Relaxed structures: Pmmn CuTe(001) on Pm-3m NbRh3(100)

5 cells of CuTe(001) on 4 of NbRh3(100), with [010] along [010]; the film is strained by −3.1% and −3.4% in the plane and +3.4% along its normal. The learned potential PET-MAD placed the film on the substrate, for up to three pairs of terminations. DFT then relaxed up to 6 Å on each side of the interface, with the rest of the substrate held and the rest of the film rigid, and the same atoms of each slab alone.

The interface (20 Cu, 12 Nb, 36 Rh and 20 Te atoms), relaxed in r2SCAN+rVV10:
88
Lattice="3.8597 0 0 0 15.4387 0 0 0 36" pbc="T T F"
Nb 0.002 -0.001 6.598
Rh 1.93 1.93 6.552
Nb 0.002 3.859 6.598
Rh 1.93 5.789 6.552
Nb 0.002 7.719 6.598
Rh 1.93 9.649 6.552
Nb 0.002 11.578 6.598
Rh 1.93 13.509 6.552
Rh 1.928 0 8.411
Rh 3.859 1.928 8.41
Rh 1.928 3.86 8.411
Rh 3.859 5.788 8.41
Rh 1.928 7.719 8.411
Rh 3.859 9.648 8.41
Rh 1.928 11.579 8.411
Rh 3.859 13.507 8.41
Nb 3.859 0.001 10.398
Rh 1.93 1.93 10.36
Nb 3.859 3.86 10.398
Rh 1.93 5.789 10.36
Nb 3.859 7.72 10.398
Rh 1.93 9.649 10.36
Nb 3.859 11.58 10.398
Rh 1.93 13.509 10.36
Rh 0 1.931 12.244
Rh 1.93 3.878 12.26
Rh 0 5.806 12.274
Rh 1.93 7.73 12.284
Rh 0 9.65 12.311
Rh 1.93 11.568 12.284
Rh 3.859 13.492 12.273
Rh 1.929 15.422 12.26
Rh 1.93 1.933 14.129
Nb 0 3.875 14.202
Rh 1.931 5.802 14.213
Rh 1.929 13.496 14.211
Nb 0 15.425 14.199
Nb 0 7.742 14.324
Rh 1.93 9.65 14.251
Nb 0 11.556 14.326
Rh 1.93 0.076 15.997
Rh 0 1.93 16.009
Rh 1.93 3.784 16.003
Rh 0.001 5.726 16.13
Rh 1.93 7.677 16.128
Rh 0 9.648 16.116
Rh 1.93 11.621 16.137
Rh 3.858 13.573 16.122
Te 1.93 1.927 17.898
Te 1.925 13.891 17.929
Te 1.935 5.394 17.951
Te 1.87 8.238 18.733
Te 2.001 11.056 18.752
Cu 0 1.931 19.68
Cu 3.848 5.349 19.867
Cu 0.016 13.891 19.852
Cu 1.94 0.067 20.134
Cu 1.923 3.747 20.165
Cu 3.823 7.934 20.413
Cu 0.047 11.348 20.433
Cu 1.906 6.468 20.989
Cu 1.934 9.631 21.048
Cu 1.962 12.822 21.028
Te 0.007 0.35 21.785
Te 3.855 3.457 21.824
Te 3.836 6.49 22.622
Te 0.005 9.63 22.625
Te 0.033 12.748 22.664
Te 1.933 1.915 25.643
Te 1.933 5.003 25.643
Te 1.933 8.09 25.643
Te 1.933 11.178 25.643
Te 1.933 14.266 25.643
Cu 0.005 1.927 27.34
Cu 0.005 5.015 27.34
Cu 0.005 8.103 27.34
Cu 0.005 11.19 27.34
Cu 0.005 14.278 27.34
Cu 1.932 0.379 27.916
Cu 1.932 3.466 27.916
Cu 1.932 6.554 27.916
Cu 1.932 9.642 27.916
Cu 1.932 12.729 27.916
Te 0 0.369 29.62
Te 0 3.457 29.62
Te 0 6.544 29.62
Te 0 9.632 29.62
Te 0 12.72 29.62

The strained slab of Pmmn CuTe(001) alone (20 Cu and 20 Te atoms), relaxed in r2SCAN+rVV10:
40
Lattice="3.8597 0 0 0 15.4387 0 0 0 25.6" pbc="T T F"
Te 1.931 1.905 7.229
Te 1.93 4.989 7.231
Te 1.934 8.079 7.23
Te 1.93 11.166 7.236
Te 1.929 14.251 7.23
Cu 0.003 1.913 8.931
Cu 0.003 4.997 8.935
Cu 0.006 8.074 8.937
Cu 0.004 11.165 8.942
Cu 0 14.264 8.937
Cu 1.931 0.372 9.505
Cu 1.932 3.453 9.511
Cu 1.932 6.54 9.508
Cu 1.935 9.614 9.506
Cu 1.931 12.728 9.504
Te 0 0.363 11.205
Te 0.002 3.448 11.209
Te 0.003 6.534 11.209
Te 0.005 9.625 11.206
Te 0 12.709 11.205
Te 1.934 1.914 14.395
Te 1.934 5.001 14.395
Te 1.934 8.089 14.395
Te 1.934 11.177 14.395
Te 1.934 14.264 14.395
Cu 0.006 1.926 16.092
Cu 0.006 5.014 16.092
Cu 0.006 8.101 16.092
Cu 0.006 11.189 16.092
Cu 0.006 14.277 16.092
Cu 1.934 0.377 16.668
Cu 1.934 3.465 16.668
Cu 1.934 6.553 16.668
Cu 1.934 9.64 16.668
Cu 1.934 12.728 16.668
Te 0.001 0.367 18.372
Te 0.001 3.455 18.372
Te 0.001 6.543 18.372
Te 0.001 9.631 18.372
Te 0.001 12.719 18.372

The interface (20 Cu, 12 Nb, 36 Rh and 20 Te atoms), relaxed in r2SCAN+rVV10:
88
Lattice="3.8597 0 0 0 15.4387 0 0 0 36" pbc="T T F"
Rh 0.002 1.93 6.531
Rh 1.933 3.857 6.531
Rh 0.002 5.789 6.531
Rh 1.933 7.717 6.531
Rh 0.002 9.649 6.531
Rh 1.933 11.576 6.531
Rh 0.002 13.509 6.531
Rh 1.933 15.436 6.531
Nb 0 0 8.287
Rh 1.93 1.929 8.329
Nb 0 3.859 8.287
Rh 1.93 5.788 8.329
Nb 0 7.719 8.287
Rh 1.93 9.648 8.329
Nb 0 11.579 8.287
Rh 1.93 13.508 8.329
Rh 1.929 -0.001 10.264
Rh 0.001 1.929 10.264
Rh 1.929 3.859 10.264
Rh 0.001 5.788 10.264
Rh 1.929 7.719 10.264
Rh 0.001 9.648 10.264
Rh 1.929 11.578 10.264
Rh 0.001 13.508 10.264
Nb 3.859 3.858 12.127
Nb 3.859 7.718 12.135
Nb 3.859 11.577 12.131
Nb 3.859 15.437 12.135
Rh 1.93 1.923 12.189
Rh 1.93 5.794 12.189
Rh 1.93 9.639 12.186
Rh 1.929 13.517 12.185
Rh 1.928 3.858 14.122
Rh 3.859 9.638 14.143
Rh 1.929 11.578 14.127
Rh 3.859 13.516 14.143
Rh 1.929 0.015 14.171
Rh 3.859 1.912 14.156
Rh 3.859 5.803 14.157
Rh 1.928 7.699 14.172
Nb 3.858 3.857 15.879
Nb 3.858 11.576 15.898
Nb 3.858 7.74 15.976
Rh 1.929 9.664 16.028
Rh 1.929 13.49 16.028
Nb 3.857 15.413 15.974
Rh 1.929 1.961 16.069
Rh 1.929 5.752 16.071
Te 1.925 3.85 18.038
Te 1.919 0.625 18.317
Te 1.917 7.07 18.326
Te 1.918 10.138 18.523
Te 1.909 12.991 18.519
Cu 3.848 3.837 19.918
Cu 3.846 0.69 20.082
Cu 3.846 6.985 20.087
Cu 3.846 10.106 20.256
Cu 3.842 13.034 20.251
Cu 1.917 2.266 20.483
Cu 1.916 5.408 20.482
Cu 1.917 8.562 20.752
Cu 1.914 14.565 20.755
Cu 1.915 11.576 21.013
Te 3.846 2.32 22.194
Te 3.846 5.357 22.191
Te 3.846 8.427 22.388
Te 3.843 14.697 22.394
Te 3.845 11.561 22.589
Te 1.916 0.755 25.566
Te 1.916 3.843 25.566
Te 1.916 6.93 25.566
Te 1.916 10.018 25.566
Te 1.916 13.106 25.566
Cu 3.848 0.767 27.263
Cu 3.848 3.855 27.263
Cu 3.848 6.943 27.263
Cu 3.848 10.03 27.263
Cu 3.848 13.118 27.263
Cu 1.915 2.306 27.839
Cu 1.915 5.394 27.839
Cu 1.915 8.482 27.839
Cu 1.915 11.569 27.839
Cu 1.915 14.657 27.839
Te 3.843 2.296 29.543
Te 3.843 5.384 29.543
Te 3.843 8.472 29.543
Te 3.843 11.56 29.543
Te 3.843 14.648 29.543
